Relaxed point defects in GeSi7 (I213)

Each is one defect in a periodic cell, named by the atoms that it adds and removes. Nearby atoms may have rearranged, and its site needn't be the most stable one. Unless it was free, the lattice is the bulk crystal's, which may come from another functional.

One Ge vacancy (Ge7Si56, charge +2), loosely relaxed in r2SCAN+rVV10:
63
Lattice="0 0 -10.9179 0 10.9179 0 10.9179 0 0" pbc="T T T"
Si 8.176 2.688 -10.905
Si 5.426 5.472 -10.901
Si 2.731 8.184 -10.903
Si 5.495 10.897 -10.898
Si 2.711 2.748 -10.825
Ge 9.596 4.072 -9.577
Si 1.379 6.819 -9.558
Si 6.806 6.829 -9.555
Si 4.073 9.594 -9.574
Si 6.816 1.364 -9.54
Si 4.092 4.101 -9.507
Si 9.516 9.53 -9.516
Si 8.181 0.02 -8.189
Si 2.747 0.1 -8.212
Si 0.093 2.715 -8.171
Si 5.481 2.746 -8.178
Si 2.742 5.484 -8.177
Si 8.162 5.458 -8.17
Si 0.014 8.18 -8.236
Si 5.447 8.219 -8.17
Ge 1.342 9.601 -6.852
Si 4.098 1.417 -6.828
Si 9.589 1.35 -6.847
Si 1.411 4.097 -6.821
Si 6.83 4.098 -6.813
Si 4.106 6.833 -6.824
Ge 9.565 6.829 -6.822
Si 6.826 9.577 -6.832
Si 5.468 0.022 -5.494
Si 8.214 2.753 -5.47
Si 5.446 5.45 -5.473
Si 2.748 8.167 -5.465
Si 8.185 8.235 -5.464
Si 10.893 0.025 -5.425
Si 2.742 2.746 -5.439
Si 0.017 5.43 -5.449
Si 1.362 1.382 -4.105
Si 6.825 1.367 -4.113
Si 4.095 4.11 -4.089
Si 9.574 4.091 -4.092
Si 1.363 6.81 -4.094
Ge 6.826 6.831 -4.095
Ge 4.099 9.568 -4.094
Si 9.547 9.56 -4.093
Si 5.454 2.753 -2.756
Si 10.891 8.172 -2.754
Si 8.165 10.896 -2.751
Si 2.685 0.017 -2.744
Si 0.016 2.733 -2.738
Si 2.748 5.452 -2.704
Si 8.231 5.461 -2.735
Si 5.456 8.188 -2.688
Si 9.526 1.407 -1.403
Ge 6.827 4.102 -1.355
Si 9.555 6.83 -1.372
Si 1.405 9.519 -1.394
Si 6.826 9.551 -1.364
Ge 4.07 1.344 -1.324
Si 1.346 4.074 -1.328
Si 4.088 6.829 -1.346
Si 10.658 10.66 -0.263
Si 0.021 5.498 -0.026
Si 8.167 8.168 -0.027

One Ge vacancy (Ge7Si56, charge -2, atomic moments summing to 0.9 μB), loosely relaxed in r2SCAN+rVV10:
63
Lattice="0 0 -10.9179 0 10.9179 0 10.9179 0 0" pbc="T T T"
Si 5.423 5.466 -10.893
Si 8.212 8.202 -10.907
Si 5.469 10.899 -10.903
Si 0.22 0.224 -10.702
Si 2.552 2.608 -10.723
Ge 9.606 4.034 -9.551
Si 4.044 4.066 -9.58
Si 1.375 6.83 -9.568
Si 6.812 6.838 -9.566
Si 9.611 9.623 -9.63
Si 6.828 1.355 -9.546
Si 4.053 9.599 -9.546
Si 2.621 0.188 -8.353
Si 0.193 2.558 -8.313
Si 10.904 8.211 -8.263
Si 5.436 2.729 -8.21
Si 2.711 5.437 -8.195
Si 8.156 5.439 -8.202
Si 5.437 8.208 -8.186
Si 8.219 10.91 -8.208
Si 4.067 1.348 -6.872
Si 9.598 1.381 -6.87
Si 1.339 4.048 -6.856
Ge 1.369 9.609 -6.887
Si 6.807 4.079 -6.841
Si 4.078 6.81 -6.846
Ge 9.559 6.828 -6.84
Si 6.826 9.58 -6.844
Si 5.464 0.031 -5.495
Si 2.723 2.715 -5.485
Si 8.204 2.737 -5.483
Si 0.027 5.429 -5.458
Si 5.429 5.434 -5.488
Si 2.718 8.158 -5.483
Si 8.191 8.244 -5.465
Si 10.892 0.023 -5.45
Si 1.35 1.379 -4.091
Si 6.836 1.357 -4.106
Si 4.072 4.083 -4.112
Si 9.578 4.08 -4.095
Si 1.353 6.815 -4.083
Ge 6.823 6.826 -4.096
Ge 4.082 9.561 -4.097
Si 9.55 9.575 -4.078
Si 5.434 2.721 -2.764
Si 8.198 0.015 -2.706
Si 10.904 2.714 -2.698
Si 2.732 5.44 -2.713
Si 8.24 5.457 -2.73
Si 0.011 8.216 -2.722
Si 5.455 8.195 -2.68
Si 2.659 10.906 -2.715
Ge 6.823 4.084 -1.362
Si 9.568 6.845 -1.371
Si 9.618 1.292 -1.31
Ge 4.028 1.374 -1.313
Si 1.374 4.054 -1.32
Si 4.075 6.831 -1.343
Si 1.289 9.616 -1.303
Si 6.841 9.554 -1.348
Si 8.207 2.662 -0.019
Si 0.016 5.474 -0.027
Si 2.708 8.224 -0.015

One Ge vacancy (Ge7Si56, charge -4), relaxed in r2SCAN+rVV10:
63
Lattice="0 0 -10.9179 0 10.9179 0 10.9179 0 0" pbc="T T T"
Si 5.394 5.451 -10.886
Si 5.463 10.882 -10.907
Si 2.478 2.537 -10.839
Si 8.274 8.276 -10.849
Si 0.67 0.674 -10.249
Si 6.826 1.35 -9.56
Si 3.98 3.991 -9.637
Ge 9.562 4.053 -9.55
Si 1.359 6.83 -9.573
Si 6.823 6.84 -9.584
Si 9.747 9.758 -9.646
Si 4.062 9.554 -9.541
Si 2.534 0.084 -8.439
Si 0.08 2.483 -8.386
Si 10.874 8.209 -8.265
Si 5.392 2.693 -8.232
Si 2.688 5.396 -8.231
Si 8.127 5.44 -8.208
Si 5.444 8.175 -8.203
Si 8.212 10.887 -8.218
Si 3.988 1.287 -6.939
Si 9.55 1.382 -6.857
Si 1.284 3.984 -6.931
Si 6.775 4.054 -6.859
Si 4.06 6.778 -6.868
Ge 1.371 9.566 -6.869
Ge 9.55 6.812 -6.832
Si 6.819 9.562 -6.846
Si 5.447 0.037 -5.526
Si 10.88 0.016 -5.457
Si 2.69 2.692 -5.527
Si 8.171 2.719 -5.475
Si 0.035 5.398 -5.473
Si 5.418 5.421 -5.502
Si 2.712 8.13 -5.482
Si 8.2 8.249 -5.448
Si 6.836 1.338 -4.095
Si 1.346 1.363 -4.093
Si 4.051 4.064 -4.144
Si 9.559 4.078 -4.102
Si 1.334 6.828 -4.082
Ge 6.815 6.822 -4.103
Ge 4.088 9.553 -4.11
Si 9.567 9.578 -4.041
Si 5.436 2.715 -2.792
Si 10.883 2.705 -2.709
Si 2.716 5.447 -2.749
Si 8.246 5.477 -2.722
Si 5.472 8.203 -2.673
Si 2.654 10.878 -2.714
Si 8.273 0.074 -2.646
Si 0.069 8.278 -2.646
Ge 4.05 1.373 -1.356
Si 1.378 4.066 -1.37
Ge 6.808 4.093 -1.372
Si 4.073 6.822 -1.36
Si 9.574 6.883 -1.353
Si 6.88 9.571 -1.345
Si 9.755 1.278 -1.173
Si 1.274 9.75 -1.164
Si 8.204 2.659 -0.047
Si 0.012 5.466 -0.04
Si 2.701 8.215 -0.035

One Ge vacancy (Ge7Si56, charge +1, atomic moments summing to 0.4 μB), loosely relaxed in r2SCAN+rVV10:
63
Lattice="0 0 -10.9179 0 10.9179 0 10.9179 0 0" pbc="T T T"
Si 5.423 5.47 -10.903
Si 5.496 10.892 -10.903
Si 2.681 2.714 -10.787
Ge 9.595 4.059 -9.584
Si 1.375 6.825 -9.562
Si 6.81 6.831 -9.569
Si 4.059 9.595 -9.581
Si 9.54 9.556 -9.558
Si 6.823 1.361 -9.545
Si 4.087 4.095 -9.516
Si 8.186 -0.001 -8.197
Si 2.717 0.137 -8.246
Si 0.124 2.686 -8.2
Si 5.476 2.738 -8.186
Si 2.733 5.478 -8.186
Si 8.158 5.451 -8.177
Si 5.44 8.214 -8.18
Si 10.911 8.187 -8.245
Si 9.589 1.344 -6.861
Ge 1.337 9.603 -6.869
Si 4.092 1.407 -6.834
Si 1.401 4.09 -6.827
Si 6.822 4.092 -6.819
Si 4.1 6.826 -6.833
Ge 9.558 6.825 -6.826
Si 6.821 9.568 -6.836
Si 5.466 0.02 -5.496
Si 8.208 2.745 -5.477
Si 0.016 5.428 -5.451
Si 5.442 5.447 -5.476
Si 2.742 8.163 -5.475
Si 8.187 8.237 -5.461
Si 10.889 0.021 -5.426
Si 2.733 2.737 -5.445
Si 1.357 1.378 -4.097
Si 6.827 1.354 -4.11
Si 4.087 4.103 -4.097
Si 9.566 4.087 -4.097
Si 1.351 6.814 -4.092
Ge 6.824 6.828 -4.097
Ge 4.095 9.56 -4.098
Si 9.547 9.557 -4.082
Si 5.445 2.745 -2.761
Si 10.914 2.726 -2.731
Si 2.739 5.444 -2.709
Si 8.232 5.463 -2.733
Si 5.459 8.189 -2.686
Si 10.909 8.187 -2.737
Si 2.674 10.913 -2.736
Si 8.183 10.914 -2.736
Si 9.553 1.364 -1.378
Ge 6.822 4.097 -1.362
Si 4.083 6.824 -1.354
Si 9.553 6.841 -1.373
Si 1.36 9.543 -1.368
Si 6.839 9.549 -1.368
Ge 4.055 1.337 -1.324
Si 1.341 4.058 -1.325
Si 8.184 2.678 -0.009
Si 0.017 5.497 -0.031
Si 2.722 8.191 -0.006
Si 8.184 8.186 -0.009
Si 10.871 10.874 -0.047

One Ge vacancy (Ge7Si56, charge -1, atomic moments summing to 0.4 μB), loosely relaxed in r2SCAN+rVV10:
63
Lattice="0 0 -10.9179 0 10.9179 0 10.9179 0 0" pbc="T T T"
Si 5.412 5.455 -10.899
Si 5.448 10.911 -10.887
Si 0.158 0.155 -10.758
Si 2.378 2.707 -10.546
Ge 9.615 4.058 -9.594
Si 1.373 6.838 -9.57
Si 6.815 6.813 -9.57
Si 4.086 9.544 -9.551
Si 9.588 9.595 -9.639
Si 6.826 1.363 -9.548
Si 4.034 4.096 -9.535
Si 0.378 2.651 -8.504
Si 2.707 0.059 -8.253
Si 10.895 8.202 -8.265
Si 8.234 0.002 -8.231
Si 5.439 2.733 -8.206
Si 8.167 5.426 -8.199
Si 2.736 5.497 -8.171
Si 5.474 8.194 -8.17
Si 9.709 1.375 -6.989
Si 1.384 4.075 -6.873
Si 4.089 1.36 -6.847
Si 6.819 4.07 -6.838
Si 4.112 6.828 -6.812
Ge 9.556 6.821 -6.841
Ge 1.362 9.547 -6.845
Si 6.848 9.592 -6.844
Si 5.474 0.024 -5.486
Si 10.909 0.033 -5.471
Si 2.727 2.722 -5.479
Si 8.258 2.728 -5.534
Si 0.023 5.415 -5.47
Si 5.444 5.422 -5.473
Si 8.194 8.244 -5.469
Si 2.737 8.143 -5.44
Si 1.348 1.388 -4.093
Si 6.837 1.36 -4.112
Si 4.075 4.075 -4.097
Si 9.575 4.074 -4.103
Si 1.35 6.788 -4.078
Ge 6.821 6.833 -4.099
Ge 4.085 9.577 -4.072
Si 9.546 9.591 -4.102
Si 10.915 8.213 -2.753
Si 2.638 0 -2.7
Si 8.184 0.012 -2.72
Si 5.395 2.712 -2.719
Si 10.893 2.713 -2.701
Si 2.732 5.424 -2.697
Si 8.227 5.454 -2.743
Si 5.451 8.194 -2.675
Ge 6.815 4.081 -1.364
Si 9.536 6.871 -1.402
Si 6.817 9.57 -1.352
Si 9.597 1.289 -1.328
Si 1.325 4.076 -1.306
Si 4.072 6.825 -1.345
Si 1.28 9.59 -1.324
Ge 3.916 1.374 -1.207
Si 10.905 5.533 -0.053
Si 8.203 2.662 -0.027
Si 2.704 8.217 -0.023
Si 8.18 8.199 -0.005

One Ge vacancy (Ge7Si56, charge -3, atomic moments summing to 0.4 μB), loosely relaxed in r2SCAN+rVV10:
63
Lattice="0 0 -10.9179 0 10.9179 0 10.9179 0 0" pbc="T T T"
Si 5.417 5.459 -10.879
Si 8.222 8.24 -10.883
Si 5.44 10.898 -10.881
Si 2.422 2.643 -10.715
Si 0.322 0.294 -10.613
Si 6.827 1.359 -9.552
Si 4.008 4.044 -9.606
Ge 9.603 4.061 -9.555
Si 1.369 6.838 -9.567
Si 6.831 6.831 -9.566
Si 9.653 9.655 -9.618
Si 4.064 9.57 -9.494
Si 2.542 0.109 -8.402
Si 0.222 2.583 -8.414
Si 5.39 2.694 -8.22
Si 2.715 5.438 -8.203
Si 8.145 5.426 -8.205
Si 5.465 8.186 -8.195
Si 10.906 8.213 -8.241
Si 8.226 10.915 -8.209
Si 4.008 1.271 -6.921
Si 9.641 1.393 -6.913
Si 1.328 4.04 -6.887
Si 6.793 4.043 -6.858
Ge 1.416 9.565 -6.852
Si 4.091 6.801 -6.844
Ge 9.557 6.812 -6.837
Si 6.831 9.58 -6.841
Si 5.457 0.047 -5.509
Si 10.908 0.018 -5.469
Si 2.714 2.691 -5.52
Si 8.212 2.711 -5.501
Si 0.039 5.418 -5.457
Si 5.433 5.41 -5.492
Si 2.724 8.13 -5.458
Si 8.202 8.249 -5.459
Si 6.833 1.348 -4.104
Si 1.349 1.378 -4.092
Si 4.059 4.06 -4.125
Si 9.568 4.077 -4.106
Si 1.357 6.815 -4.073
Ge 6.819 6.827 -4.1
Ge 4.088 9.568 -4.094
Si 9.564 9.59 -4.07
Si 5.418 2.707 -2.756
Si 8.22 0.046 -2.69
Si 10.899 2.724 -2.705
Si 2.725 5.44 -2.729
Si 8.241 5.464 -2.726
Si 0.035 8.241 -2.703
Si 5.461 8.204 -2.668
Si 2.664 10.913 -2.701
Ge 6.813 4.083 -1.362
Si 9.558 6.885 -1.371
Si 9.656 1.294 -1.28
Ge 3.984 1.403 -1.268
Si 1.371 4.09 -1.342
Si 4.078 6.82 -1.346
Si 1.305 9.64 -1.261
Si 6.843 9.583 -1.338
Si 8.214 2.669 -0.026
Si 0.004 5.502 -0.046
Si 2.728 8.219 -0.004

One Si vacancy (Ge8Si55, charge +2), relaxed in r2SCAN+rVV10:
63
Lattice="0 0 -10.9179 0 10.9179 0 10.9179 0 0" pbc="T T T"
Si 2.745 2.724 -10.886
Si 5.428 5.476 -10.903
Si 5.446 10.909 -10.88
Si 6.833 1.337 -9.552
Si 4.075 4.114 -9.552
Ge 9.564 4.067 -9.58
Si 1.361 6.804 -9.574
Si 6.798 6.834 -9.577
Si 4.056 9.522 -9.572
Si 9.521 9.542 -9.577
Ge 1.39 1.252 -9.501
Si 5.475 2.749 -8.256
Si 10.911 8.188 -8.274
Si 2.719 5.465 -8.194
Si 8.144 5.456 -8.193
Si 5.427 8.205 -8.168
Si 8.196 10.913 -8.195
Si 0.023 2.691 -8.119
Ge 1.376 9.599 -6.928
Si 6.832 9.561 -6.85
Si 9.527 1.365 -6.811
Si 1.368 4.108 -6.83
Si 6.821 4.093 -6.801
Si 4.092 6.805 -6.836
Ge 9.558 6.825 -6.818
Si 4.322 1.613 -6.596
Si 10.912 0.041 -5.468
Si 8.189 2.734 -5.454
Si 5.437 5.445 -5.48
Si 2.743 8.178 -5.51
Si 8.184 8.231 -5.469
Si 5.504 10.894 -5.455
Si 2.676 2.761 -5.428
Si 0.015 5.435 -5.443
Si 1.349 1.361 -4.083
Si 6.85 1.384 -4.082
Si 4.109 4.116 -4.086
Si 9.56 4.086 -4.093
Si 1.345 6.828 -4.111
Ge 6.829 6.821 -4.095
Ge 4.077 9.55 -4.087
Si 9.561 9.537 -4.104
Si 5.46 2.733 -2.77
Si 10.909 2.722 -2.73
Si 2.729 5.461 -2.726
Si 8.232 5.455 -2.73
Si 5.452 8.183 -2.691
Si 10.91 8.177 -2.744
Si 2.677 10.913 -2.726
Si 8.194 10.915 -2.725
Ge 4.098 1.361 -1.379
Si 9.564 1.357 -1.366
Si 1.343 4.077 -1.363
Ge 6.825 4.095 -1.363
Si 4.09 6.824 -1.356
Si 9.553 6.826 -1.374
Si 1.344 9.533 -1.383
Si 6.818 9.53 -1.356
Si 8.184 2.67 -0.009
Si 0.012 5.47 -0.032
Si 2.697 8.183 -0.01
Si 8.176 8.173 -0.011
Si 10.896 10.861 -0.019

One Si vacancy (Ge8Si55, charge -2, atomic moments summing to 0.9 μB), loosely relaxed in r2SCAN+rVV10:
63
Lattice="0 0 -10.9179 0 10.9179 0 10.9179 0 0" pbc="T T T"
Si 5.545 0.053 -10.884
Si 10.886 5.423 -10.905
Ge 9.285 3.787 -9.888
Si 6.953 1.504 -9.658
Ge 1.371 1.409 -9.557
Si 4.121 4.145 -9.562
Si 1.367 6.821 -9.613
Si 6.852 6.835 -9.563
Si 4.147 9.579 -9.583
Si 9.57 9.585 -9.587
Si 8.22 5.387 -8.308
Si 0.016 8.196 -8.268
Si 2.807 0.032 -8.219
Si 8.222 0.073 -8.244
Si 5.51 2.755 -8.245
Si 10.868 2.82 -8.236
Si 2.726 5.482 -8.214
Si 5.493 8.212 -8.21
Si 4.144 1.404 -6.854
Si 1.372 4.097 -6.859
Si 6.85 4.128 -6.87
Si 4.115 6.836 -6.862
Ge 9.55 6.81 -6.89
Ge 1.382 9.578 -6.856
Si 6.86 9.606 -6.867
Si 9.59 1.414 -6.849
Si -0.001 0.052 -5.458
Si 5.521 0.059 -5.495
Si 2.75 2.757 -5.491
Si 8.215 2.769 -5.49
Si 0.041 5.464 -5.477
Si 5.464 5.457 -5.508
Si 2.75 8.169 -5.484
Si 8.229 8.254 -5.489
Si 1.373 1.407 -4.104
Si 6.866 1.412 -4.108
Si 4.119 4.111 -4.124
Si 9.595 4.12 -4.108
Si 1.386 6.836 -4.107
Ge 6.853 6.836 -4.101
Ge 4.122 9.585 -4.111
Si 9.567 9.605 -4.095
Si 5.522 2.8 -2.764
Si 2.766 5.483 -2.751
Si 0.012 8.213 -2.756
Si 2.71 0.037 -2.739
Si 8.233 0.071 -2.714
Si 0.005 2.758 -2.713
Si 8.25 5.443 -2.701
Si 5.501 8.226 -2.689
Ge 4.142 1.406 -1.383
Si 1.379 4.156 -1.382
Si 4.123 6.847 -1.37
Si 9.606 6.834 -1.372
Si 1.364 9.582 -1.386
Si 6.872 9.605 -1.358
Si 9.493 1.499 -1.296
Ge 6.991 3.96 -1.228
Si 10.888 0.045 -0.048
Si 2.751 2.807 -0.019
Si 5.501 5.473 -0.013
Si 2.745 8.216 -0.012
Si 8.215 8.196 -0.024

One Si vacancy (Ge8Si55, charge -4), loosely relaxed in r2SCAN+rVV10:
63
Lattice="0 0 -10.9179 0 10.9179 0 10.9179 0 0" pbc="T T T"
Si 0.065 0.075 -10.852
Si 2.696 2.754 -10.884
Si 0.05 5.521 -10.914
Si 5.433 5.492 -10.891
Si 8.213 8.212 -10.886
Si 5.468 10.866 -10.861
Si 2.822 8.312 -10.801
Si 6.813 1.377 -9.547
Si 4.11 4.081 -9.541
Ge 9.566 4.107 -9.543
Si 6.82 6.84 -9.535
Si 1.407 6.89 -9.528
Si 9.605 9.585 -9.536
Ge 1.618 1.247 -9.309
Si 4.037 9.79 -9.308
Si 8.186 0.005 -8.188
Si 5.313 2.573 -8.156
Si 0.035 2.705 -8.17
Si 8.122 5.438 -8.168
Si 2.734 5.451 -8.186
Si 5.442 8.221 -8.206
Si 0.098 8.29 -8.142
Si 3.653 0.869 -7.333
Si 6.739 4.008 -6.878
Ge 1.616 9.801 -6.925
Si 9.561 1.367 -6.808
Si 1.388 4.07 -6.8
Si 4.095 6.831 -6.825
Ge 9.582 6.842 -6.842
Si 6.814 9.568 -6.813
Si 5.329 0.074 -5.648
Si 2.785 2.561 -5.62
Si 8.149 2.711 -5.475
Si 5.412 5.395 -5.5
Si 2.691 8.168 -5.482
Si 8.197 8.232 -5.451
Si 0.009 10.91 -5.455
Si 0.029 5.434 -5.434
Si 6.757 1.305 -4.175
Si 4.019 4.021 -4.176
Si 1.364 1.393 -4.116
Si 9.547 4.073 -4.105
Si 1.376 6.821 -4.072
Ge 6.805 6.806 -4.103
Ge 4.11 9.56 -4.122
Si 9.565 9.573 -4.071
Si 5.435 2.711 -2.817
Si 2.683 0 -2.74
Si 8.174 0.018 -2.744
Si 0.005 2.734 -2.723
Si 2.754 5.452 -2.736
Si 8.238 5.463 -2.724
Si 0.028 8.213 -2.699
Si 5.457 8.193 -2.672
Si 9.575 1.345 -1.358
Si 1.378 4.119 -1.361
Ge 6.803 4.085 -1.38
Si 9.569 6.851 -1.35
Ge 4.097 1.364 -1.348
Si 4.06 6.862 -1.318
Si 1.381 9.579 -1.301
Si 6.845 9.566 -1.347
Si 8.196 2.69 -0.007

One Si vacancy (Ge8Si55, charge +1, atomic moments summing to 0.4 μB), loosely relaxed in r2SCAN+rVV10:
63
Lattice="0 0 -10.9179 0 10.9179 0 10.9179 0 0" pbc="T T T"
Si 5.453 0.003 -10.871
Si 2.756 2.729 -10.875
Si 5.435 5.478 -10.897
Ge 9.569 4.072 -9.575
Si 1.369 6.806 -9.567
Si 6.804 6.84 -9.57
Si 4.037 9.548 -9.559
Si 9.526 9.55 -9.571
Ge 1.419 1.227 -9.479
Si 6.826 1.361 -9.538
Si 4.098 4.104 -9.538
Si -0.001 8.193 -8.267
Si 5.455 2.727 -8.201
Si 2.725 5.458 -8.191
Si 8.144 5.457 -8.18
Si 5.427 8.218 -8.164
Si 8.19 10.916 -8.191
Si 0.034 2.694 -8.114
Ge 1.389 9.613 -6.933
Si 4.117 1.405 -6.795
Si 9.525 1.372 -6.808
Si 1.379 4.101 -6.811
Si 6.812 4.083 -6.819
Si 4.1 6.802 -6.832
Ge 9.563 6.828 -6.818
Si 6.826 9.57 -6.83
Si 5.475 0.015 -5.482
Si 0 0.055 -5.461
Si 2.717 2.733 -5.454
Si 8.179 2.741 -5.451
Si 5.441 5.432 -5.477
Si 2.757 8.185 -5.503
Si 8.189 8.235 -5.462
Si 0.02 5.439 -5.437
Si 1.359 1.383 -4.087
Si 6.832 1.367 -4.104
Si 4.092 4.096 -4.104
Si 9.56 4.087 -4.093
Si 1.352 6.834 -4.106
Ge 6.826 6.819 -4.097
Si 9.566 9.545 -4.1
Ge 4.097 9.56 -4.089
Si 5.463 2.734 -2.783
Si 8.189 0.011 -2.731
Si 10.913 2.73 -2.723
Si 2.743 5.458 -2.732
Si 8.233 5.459 -2.727
Si 5.458 8.186 -2.685
Si 10.915 8.183 -2.738
Si 2.678 10.917 -2.729
Ge 4.102 1.366 -1.38
Si 9.564 1.359 -1.365
Si 1.353 4.083 -1.358
Ge 6.822 4.093 -1.366
Si 4.091 6.824 -1.353
Si 9.556 6.83 -1.371
Si 1.348 9.54 -1.378
Si 6.823 9.538 -1.352
Si 8.185 2.677 -0.006
Si 0.018 5.476 -0.028
Si 2.704 8.187 -0.006
Si 8.182 8.181 -0.005
Si 10.9 10.872 -0.014

One Si vacancy (Ge8Si55, charge -1, atomic moments summing to 0.5 μB), relaxed in r2SCAN+rVV10:
63
Lattice="0 0 -10.9179 0 10.9179 0 10.9179 0 0" pbc="T T T"
Si 5.48 5.513 -10.917
Si 10.911 5.461 -10.897
Ge 9.335 3.872 -9.866
Si 7.014 1.415 -9.77
Ge 1.372 1.413 -9.554
Si 4.129 4.139 -9.572
Si 1.395 6.83 -9.594
Si 6.859 6.845 -9.556
Si 9.587 9.546 -9.569
Si 4.141 9.576 -9.573
Si 8.25 0.058 -8.255
Si 5.581 2.761 -8.321
Si 8.234 5.413 -8.293
Si 2.807 0.039 -8.216
Si 10.873 2.829 -8.238
Si 2.741 5.473 -8.206
Si 0.038 8.183 -8.243
Si 5.493 8.216 -8.204
Si 4.174 1.407 -6.886
Si 9.59 1.422 -6.855
Si 1.378 4.097 -6.852
Si 6.868 4.119 -6.885
Si 4.121 6.832 -6.861
Ge 9.565 6.813 -6.865
Si 6.854 9.613 -6.87
Ge 1.39 9.583 -6.844
Si 5.519 0.066 -5.501
Si 10.915 0.063 -5.46
Si 2.752 2.758 -5.486
Si 8.215 2.764 -5.488
Si 5.467 5.444 -5.522
Si 0.047 5.453 -5.462
Si 2.751 8.163 -5.484
Si 8.235 8.268 -5.492
Si 1.337 1.411 -4.074
Si 6.866 1.408 -4.11
Si 4.123 4.11 -4.121
Si 9.585 4.112 -4.097
Si 1.386 6.832 -4.104
Ge 6.842 6.838 -4.123
Ge 4.111 9.59 -4.123
Si 9.573 9.612 -4.094
Si 5.519 2.785 -2.764
Si 2.754 5.471 -2.751
Si 0.018 8.221 -2.76
Si 2.7 0.041 -2.745
Si 8.203 0.046 -2.712
Si 8.264 5.48 -2.718
Si 5.477 8.21 -2.715
Si 10.848 2.764 -2.635
Ge 4.131 1.4 -1.388
Si 1.366 4.15 -1.367
Si 4.102 6.85 -1.382
Si 9.615 6.849 -1.37
Si 1.361 9.588 -1.39
Si 6.853 9.561 -1.381
Ge 6.947 4.044 -1.267
Si 9.389 1.432 -1.197
Si 5.527 0.011 -0.007
Si 10.885 0.027 -0.016
Si 2.751 2.803 -0.02
Si 2.743 8.229 -0.01
Si 8.215 8.195 -0.024

One Si vacancy (Ge8Si55, charge -3, atomic moments summing to 0.4 μB), loosely relaxed in r2SCAN+rVV10:
63
Lattice="0 0 -10.9179 0 10.9179 0 10.9179 0 0" pbc="T T T"
Si 5.589 0.072 -10.859
Ge 9.159 3.684 -9.999
Si 7.068 1.522 -9.683
Ge 1.378 1.399 -9.553
Si 4.143 4.136 -9.575
Si 1.352 6.797 -9.625
Si 6.839 6.836 -9.572
Si 4.153 9.59 -9.589
Si 9.573 9.575 -9.577
Si 5.549 2.737 -8.273
Si 10.828 2.807 -8.27
Si 8.206 5.361 -8.339
Si 0.018 8.181 -8.267
Si 2.811 0.026 -8.206
Si 8.21 0.049 -8.227
Si 2.733 5.469 -8.227
Si 5.49 8.218 -8.209
Si 4.149 1.422 -6.861
Si 1.355 4.077 -6.889
Si 6.849 4.12 -6.868
Si 4.111 6.833 -6.868
Ge 9.54 6.785 -6.903
Si 6.857 9.604 -6.852
Si 9.591 1.396 -6.843
Ge 1.38 9.567 -6.849
Si 5.525 0.082 -5.49
Si 2.746 2.772 -5.488
Si 8.216 2.756 -5.485
Si 0.04 5.443 -5.482
Si 5.459 5.461 -5.51
Si 2.757 8.17 -5.481
Si 8.231 8.257 -5.499
Si 0.005 0.052 -5.445
Si 1.369 1.42 -4.089
Si 6.87 1.422 -4.079
Si 4.13 4.109 -4.108
Si 9.575 4.124 -4.098
Si 1.378 6.835 -4.12
Ge 6.85 6.865 -4.121
Ge 4.119 9.605 -4.116
Si 9.569 9.603 -4.088
Si 2.754 5.487 -2.756
Si 2.724 0.059 -2.727
Si 8.259 0.088 -2.688
Si 10.887 2.751 -2.687
Si 5.568 2.851 -2.72
Si 8.211 5.472 -2.728
Si 0.025 8.219 -2.75
Si 5.489 8.241 -2.697
Ge 4.177 1.419 -1.372
Si 1.371 4.148 -1.382
Si 9.591 6.842 -1.391
Si 4.108 6.862 -1.373
Si 1.381 9.587 -1.379
Si 6.874 9.611 -1.365
Si 9.467 1.513 -1.2
Ge 7.076 3.991 -1.158
Si 10.895 0.027 -0.049
Si 2.754 2.803 -0.02
Si 10.844 5.402 -0.001
Si 5.486 5.491 -0.047
Si 2.74 8.215 -0.008
Si 8.212 8.201 -0.024

One interstitial Ge atom (Ge9Si56, charge +2), loosely relaxed in r2SCAN+rVV10:
65
Lattice="0 0 -10.9179 0 10.9179 0 10.9179 0 0" pbc="T T T"
Si 5.409 5.494 -10.915
Si 8.153 8.166 -10.916
Ge 1.23 1.36 -9.552
Ge 4.047 1.395 -9.604
Ge 9.509 4.11 -9.557
Si 1.328 6.823 -9.559
Si 9.496 9.545 -9.563
Si 6.85 1.356 -9.542
Si 4.054 4.17 -9.536
Si 6.775 6.831 -9.549
Si 4.063 9.489 -9.546
Si 2.663 5.474 -8.171
Si 8.117 5.479 -8.194
Si 5.436 8.174 -8.169
Si 10.862 8.176 -8.248
Si 8.164 10.896 -8.173
Si 5.503 2.804 -8.096
Si 10.848 2.758 -8.122
Si 2.671 10.853 -8.109
Si 4.059 1.377 -6.76
Si 9.497 1.369 -6.809
Si 1.33 4.098 -6.808
Si 6.838 4.156 -6.751
Si 4.057 6.818 -6.832
Ge 9.524 6.824 -6.815
Ge 1.256 9.492 -6.751
Si 6.793 9.554 -6.823
Si 5.455 0.006 -5.471
Si 5.386 5.462 -5.464
Si 8.155 8.228 -5.453
Si 10.831 0.024 -5.423
Si 2.668 2.739 -5.441
Si 8.162 2.724 -5.439
Si 10.899 5.434 -5.433
Si 2.686 8.121 -5.449
Si 1.306 1.372 -4.097
Si 6.794 1.366 -4.104
Si 4.044 4.105 -4.107
Si 9.523 4.091 -4.089
Si 1.317 6.814 -4.084
Ge 6.786 6.832 -4.086
Ge 4.053 9.549 -4.107
Si 9.512 9.557 -4.079
Si 8.156 0.004 -2.75
Si 5.442 2.76 -2.803
Si 2.608 10.88 -2.756
Si 10.863 2.717 -2.742
Si 2.694 5.475 -2.746
Si 8.192 5.462 -2.73
Si 5.402 8.182 -2.695
Si 10.869 8.179 -2.738
Ge 4.056 1.354 -1.471
Si 9.51 1.356 -1.383
Ge 6.79 4.099 -1.363
Si 1.259 4.176 -1.44
Si 4.043 6.825 -1.357
Si 9.514 6.838 -1.369
Si 1.304 9.528 -1.367
Si 6.863 9.495 -1.421
Si 2.617 2.852 -0.07
Si 10.827 10.866 -0.051
Si 8.165 2.695 -0.018
Si 10.881 5.502 -0.024
Si 2.673 8.177 -0.013
Si 5.517 10.822 -0.039
